Relaxed structures from a DFT study of Co on Hf's site in free-standing monolayer 1T-HfS2

They can include metastable forms and reference structures, such as a clean host or a free molecule. Learned potentials proposed many of the starting structures, and made any amorphous part.

A slab (CoHf35S72, net moment 3 μB), relaxed in r2SCAN+rVV10:
108
Lattice="21.7999 0 0 -10.8999 18.8793 0 0 0 19" pbc="T T F"
S 19.954 0.928 7.895
S 18.125 4.211 7.879
S 0.122 4.254 7.941
S 16.315 1.021 7.994
S 14.53 4.182 8.025
S 16.354 7.336 8.03
S -1.827 7.368 7.987
S 1.865 7.369 8.029
S -0.009 10.507 8.032
S 3.645 10.495 8.049
S 7.26 16.71 8.014
S 3.615 16.758 8.042
S 9.033 1.043 8.111
S 12.686 1.037 8.058
S 3.727 4.217 8.054
S 7.265 4.182 8.123
S 10.894 4.184 8.077
S 5.485 7.346 8.064
S 9.092 7.329 8.084
S 12.719 7.332 8.062
S -3.651 10.509 8.05
S 7.275 10.469 8.062
S 10.906 10.473 8.076
S 14.531 10.487 8.075
S 1.8 13.637 8.053
S 5.443 13.618 8.053
S 9.076 13.583 8.066
S 12.72 13.645 8.121
S -5.48 13.674 8.108
S -1.847 13.652 8.077
S 10.899 16.647 8.06
S -3.692 16.797 8.134
S -0.035 16.781 8.076
S -7.317 16.914 8.247
S 5.308 1.014 8.253
S 1.408 1.075 8.642
Hf 19.955 3.094 9.092
Hf 16.359 3.1 9.415
Hf -3.623 6.279 9.442
Hf -0.028 6.325 9.389
Hf 7.337 18.849 9.373
Hf 9.102 3.146 9.538
Hf 12.727 3.128 9.485
Hf 1.968 3.408 9.501
Hf 7.297 6.298 9.542
Hf 10.922 6.291 9.513
Hf 14.552 6.274 9.471
Hf 3.7 6.409 9.502
Hf 9.094 9.442 9.515
Hf 12.722 9.433 9.509
Hf 16.339 9.439 9.489
Hf -1.826 9.455 9.463
Hf 1.806 9.468 9.46
Hf 5.48 9.491 9.501
Hf -3.655 12.585 9.518
Hf -0.013 12.604 9.489
Hf 3.63 12.596 9.488
Hf 7.281 12.61 9.503
Hf 10.893 12.586 9.512
Hf 14.497 12.597 9.538
Hf -1.842 15.739 9.531
Hf 1.809 15.734 9.494
Hf 5.454 15.726 9.493
Hf 9.093 15.75 9.503
Co 10.653 18.449 9.503
Hf 0.005 18.869 9.514
Hf 3.662 18.853 9.465
Hf 7.249 0.001 9.558
Hf 5.493 3.138 9.612
Hf -5.495 15.717 9.586
Hf 12.656 15.778 9.63
Hf -7.298 18.829 9.907
S 0.226 1.758 10.359
S -1.775 5.103 10.746
S 18.308 2.121 10.754
S 14.584 2.092 10.895
S 12.748 5.226 10.926
S 16.394 5.201 10.867
S 1.789 5.336 10.947
S -3.612 8.344 10.891
S -0.01 8.381 10.878
S 3.62 8.423 10.939
S 14.551 8.359 10.926
S -5.445 11.504 10.945
S -1.823 11.525 10.925
S 1.801 11.537 10.918
S 5.429 11.533 10.941
S -0.01 14.68 10.941
S 3.617 14.681 10.928
S 7.226 14.652 10.939
S 1.817 17.828 10.928
S 5.458 17.838 10.883
S 8.968 17.763 10.944
S 7.294 2.102 11.013
S 10.926 2.092 10.952
S 9.104 5.245 10.969
S 5.45 5.299 10.973
S 7.267 8.404 10.953
S 10.911 8.377 10.951
S 9.073 11.521 10.951
S 12.707 11.509 10.962
S -7.273 14.64 11.008
S 10.843 14.642 10.99
S -3.643 14.674 10.977
S -1.824 17.83 10.972
S 3.624 2.233 11.059
S -9.172 17.746 11.106
S -5.416 17.803 11.121

A slab (CoHf35S72, net moment 1 μB), relaxed in rev-vdW-DF2:
108
Lattice="21.7761 0 0 -10.888 18.8586 0 0 0 19" pbc="T T F"
S 5.406 1.028 8.047
S 9.062 1.033 8.049
S 12.712 1.034 8.047
S 16.371 1.028 8.042
S 3.595 4.167 8.046
S 7.249 4.185 8.032
S 10.887 4.185 8.032
S 14.527 4.185 8.029
S 18.183 4.167 8.042
S 5.427 7.332 8.049
S 9.068 7.336 8.032
S 12.707 7.336 8.031
S 16.349 7.332 8.046
S 7.252 10.492 8.048
S 10.888 10.487 8.03
S 14.525 10.494 8.048
S 9.076 13.662 8.044
S 12.701 13.663 8.046
S 1.656 0.956 8.109
S 20.121 0.956 8.106
S 0.001 4.182 8.054
S -1.801 7.326 8.068
S 1.803 7.326 8.07
S -3.621 10.482 8.067
S 0 10.475 8.076
S 3.622 10.481 8.067
S -5.445 13.635 8.07
S -1.816 13.621 8.076
S 1.816 13.62 8.075
S 5.445 13.634 8.068
S -7.266 16.768 8.056
S -3.642 16.757 8.071
S 0 16.754 8.067
S 3.642 16.756 8.067
S 7.268 16.767 8.052
S 10.888 16.946 8.108
Co 0 -0.002 9.501
Hf 3.525 0 9.502
Hf 7.223 -0.001 9.503
Hf 10.888 0 9.5
Hf 14.554 0 9.498
Hf 18.251 0 9.498
Hf -1.763 3.052 9.499
Hf 1.763 3.053 9.501
Hf 5.412 3.124 9.47
Hf 9.063 3.136 9.479
Hf 12.712 3.136 9.477
Hf 16.363 3.125 9.465
Hf 0 6.25 9.534
Hf -3.611 6.254 9.498
Hf 3.611 6.254 9.502
Hf 7.248 6.28 9.479
Hf 10.888 6.286 9.474
Hf 14.528 6.281 9.476
Hf -5.444 9.429 9.499
Hf -1.815 9.418 9.523
Hf 1.815 9.418 9.523
Hf 5.444 9.429 9.501
Hf 9.073 9.44 9.477
Hf 12.704 9.441 9.477
Hf -7.276 12.604 9.502
Hf -3.64 12.578 9.523
Hf 0 12.572 9.526
Hf 3.64 12.578 9.522
Hf 7.277 12.604 9.499
Hf 10.888 12.608 9.467
Hf -5.476 15.734 9.536
Hf -1.824 15.722 9.524
Hf 1.825 15.722 9.522
Hf 5.476 15.734 9.531
Hf -9.126 15.805 9.501
Hf 9.125 15.806 9.501
S 0 1.912 10.893
S 3.621 2.091 10.949
S 7.246 2.102 10.934
S 10.889 2.104 10.933
S 14.531 2.102 10.93
S 18.155 2.091 10.945
S 5.444 5.224 10.933
S 9.072 5.238 10.925
S 12.705 5.237 10.924
S 16.333 5.224 10.93
S 7.267 8.377 10.934
S 10.889 8.383 10.924
S 14.51 8.377 10.932
S 9.086 11.532 10.931
S 12.69 11.532 10.932
S 10.888 14.676 10.947
S -9.233 17.902 10.895
S 9.232 17.902 10.893
S -1.813 5.196 10.955
S 1.812 5.196 10.957
S -3.636 8.365 10.951
S 0 8.371 10.97
S 3.636 8.366 10.953
S -5.461 11.526 10.953
S -1.819 11.522 10.969
S 1.82 11.522 10.969
S 5.461 11.527 10.952
S -7.294 14.691 10.958
S -3.638 14.673 10.971
S 0.001 14.673 10.969
S 3.639 14.673 10.968
S 7.294 14.691 10.955
S -5.482 17.829 10.958
S -1.824 17.824 10.954
S 1.826 17.825 10.951
S 5.482 17.83 10.954

A slab (CoHf35S72, charge -1), relaxed in rev-vdW-DF2:
108
Lattice="21.7761 0 0 -10.888 18.8586 0 0 0 19" pbc="T T F"
S 5.407 1.023 8.038
S 9.063 1.031 8.046
S 12.713 1.031 8.047
S 16.369 1.023 8.039
S 3.589 4.17 8.039
S 7.253 4.187 8.02
S 10.888 4.181 8.021
S 14.524 4.187 8.02
S 18.186 4.171 8.039
S 5.424 7.333 8.046
S 9.065 7.339 8.02
S 12.712 7.339 8.021
S 16.352 7.333 8.046
S 7.249 10.494 8.046
S 10.889 10.484 8.02
S 14.527 10.494 8.046
S 9.071 13.665 8.038
S 12.706 13.665 8.038
S 1.657 0.956 8.102
S 20.117 0.958 8.102
S 0 4.188 8.06
S -1.797 7.327 8.078
S 1.797 7.326 8.078
S -3.619 10.482 8.072
S 0 10.48 8.088
S 3.619 10.483 8.072
S -5.441 13.638 8.078
S -1.811 13.618 8.088
S 1.812 13.618 8.088
S 5.441 13.64 8.077
S -7.261 16.764 8.06
S -3.644 16.751 8.078
S 0 16.752 8.072
S 3.645 16.752 8.078
S 7.262 16.765 8.06
S 10.889 16.945 8.102
Hf 5.409 3.122 9.447
Hf 16.365 3.125 9.447
Hf 10.887 12.612 9.447
Co -0.001 0 9.499
Hf 3.516 -0.001 9.5
Hf 7.219 0 9.5
Hf 10.888 0 9.5
Hf 14.557 0 9.502
Hf 18.257 0.002 9.498
Hf -1.759 3.045 9.5
Hf 1.757 3.045 9.499
Hf 9.062 3.136 9.471
Hf 12.713 3.136 9.471
Hf -3.609 6.252 9.5
Hf 3.61 6.251 9.5
Hf 7.247 6.279 9.47
Hf 10.888 6.286 9.454
Hf 14.529 6.281 9.471
Hf -5.444 9.429 9.5
Hf -1.815 9.416 9.53
Hf 1.815 9.416 9.53
Hf 5.445 9.43 9.5
Hf 9.073 9.442 9.47
Hf 12.703 9.443 9.471
Hf -7.278 12.607 9.501
Hf -3.641 12.579 9.53
Hf 0 12.572 9.547
Hf 3.642 12.578 9.53
Hf 7.28 12.608 9.498
Hf -1.827 15.722 9.53
Hf 1.825 15.722 9.53
Hf 9.129 15.817 9.501
Hf 12.645 15.81 9.499
Hf 0 6.246 9.553
Hf -5.479 15.736 9.551
Hf 5.477 15.735 9.551
S 0 1.914 10.897
S 3.627 2.093 10.939
S 7.243 2.107 10.922
S 10.888 2.107 10.929
S 14.533 2.108 10.923
S 18.149 2.094 10.94
S 5.447 5.219 10.922
S 9.076 5.24 10.912
S 12.7 5.24 10.913
S 16.329 5.219 10.923
S 7.269 8.376 10.928
S 10.888 8.379 10.912
S 14.508 8.376 10.928
S 9.091 11.532 10.922
S 12.685 11.532 10.922
S 10.888 14.671 10.939
S -9.231 17.901 10.895
S 9.23 17.903 10.896
S -1.818 5.194 10.961
S 1.818 5.193 10.961
S -3.639 8.364 10.954
S 0.001 8.374 10.98
S 3.639 8.364 10.954
S -5.464 11.525 10.954
S -1.823 11.519 10.98
S 1.824 11.52 10.98
S 5.465 11.525 10.953
S -7.298 14.688 10.961
S -3.635 14.671 10.98
S 0.001 14.678 10.98
S 3.636 14.672 10.98
S 7.3 14.688 10.96
S -5.482 17.835 10.961
S -1.825 17.828 10.954
S 1.825 17.827 10.954
S 5.482 17.836 10.961

A slab (CoHf35S72, charge -2, net moment 3 μB), relaxed in rev-vdW-DF2:
108
Lattice="21.7761 0 0 -10.888 18.8586 0 0 0 19" pbc="T T F"
S 5.438 1.033 8.04
S 9.072 1.033 8.044
S 12.704 1.033 8.045
S 16.338 1.033 8.041
S 3.613 4.193 8.04
S 7.257 4.19 8.02
S 10.888 4.186 8.021
S 14.52 4.189 8.021
S 18.163 4.193 8.041
S 5.431 7.34 8.044
S 9.069 7.336 8.021
S 12.707 7.336 8.021
S 16.345 7.34 8.045
S 7.247 10.485 8.044
S 10.888 10.479 8.02
S 14.529 10.485 8.044
S 9.063 13.633 8.04
S 12.713 13.633 8.04
S 1.79 1.033 8.051
S 19.986 1.033 8.052
S 0 4.197 8.055
S -1.8 7.337 8.072
S 1.8 7.337 8.072
S -3.618 10.484 8.07
S 0 10.479 8.085
S 3.618 10.484 8.07
S -5.434 13.631 8.071
S -1.813 13.619 8.085
S 1.813 13.619 8.085
S 5.434 13.632 8.071
S -3.634 16.749 8.071
S 0 16.75 8.07
S 3.634 16.749 8.072
S -7.253 16.76 8.055
S 7.253 16.76 8.055
S 10.888 16.792 8.05
Co 0 0 9.502
Hf 3.511 0 9.5
Hf 7.214 0 9.5
Hf 10.888 0 9.5
Hf 14.563 0 9.501
Hf 18.264 0.001 9.502
Hf -1.756 3.041 9.502
Hf 1.755 3.04 9.501
Hf 5.41 3.123 9.453
Hf 9.062 3.134 9.468
Hf 12.713 3.134 9.469
Hf 16.365 3.124 9.455
Hf -3.607 6.247 9.501
Hf 0 6.247 9.547
Hf 3.607 6.247 9.5
Hf 7.245 6.281 9.468
Hf 10.888 6.286 9.463
Hf 14.531 6.282 9.469
Hf -5.444 9.43 9.5
Hf -1.817 9.415 9.532
Hf 1.817 9.415 9.532
Hf 5.444 9.429 9.5
Hf 9.071 9.444 9.468
Hf 12.705 9.444 9.468
Hf -7.281 12.612 9.5
Hf -3.643 12.577 9.532
Hf 0 12.572 9.537
Hf 3.643 12.577 9.531
Hf 7.282 12.611 9.5
Hf 10.888 12.612 9.453
Hf -5.478 15.735 9.546
Hf -1.826 15.725 9.531
Hf 1.825 15.725 9.532
Hf 5.477 15.735 9.547
Hf -9.133 15.817 9.5
Hf 9.131 15.818 9.5
S 3.636 2.098 10.946
S 7.254 2.109 10.929
S 10.888 2.109 10.931
S 14.522 2.11 10.929
S 18.141 2.099 10.947
S 5.454 5.227 10.929
S 9.075 5.239 10.915
S 12.701 5.24 10.915
S 16.322 5.228 10.929
S 7.271 8.375 10.93
S 10.888 8.38 10.915
S 14.506 8.375 10.93
S 9.088 11.522 10.928
S 12.688 11.522 10.928
S 10.888 14.661 10.946
S 0 2.067 10.952
S -1.825 5.226 10.961
S 1.825 5.226 10.961
S -3.641 8.374 10.956
S 0 8.38 10.98
S 3.641 8.373 10.956
S -5.457 11.519 10.956
S -1.819 11.522 10.979
S 1.819 11.522 10.979
S 5.457 11.519 10.955
S -7.274 14.665 10.96
S -3.631 14.669 10.98
S 0 14.673 10.979
S 3.631 14.669 10.98
S 7.275 14.665 10.96
S -9.098 17.825 10.951
S -5.45 17.826 10.96
S -1.816 17.825 10.956
S 1.816 17.825 10.956
S 5.45 17.826 10.961
S 9.098 17.824 10.951
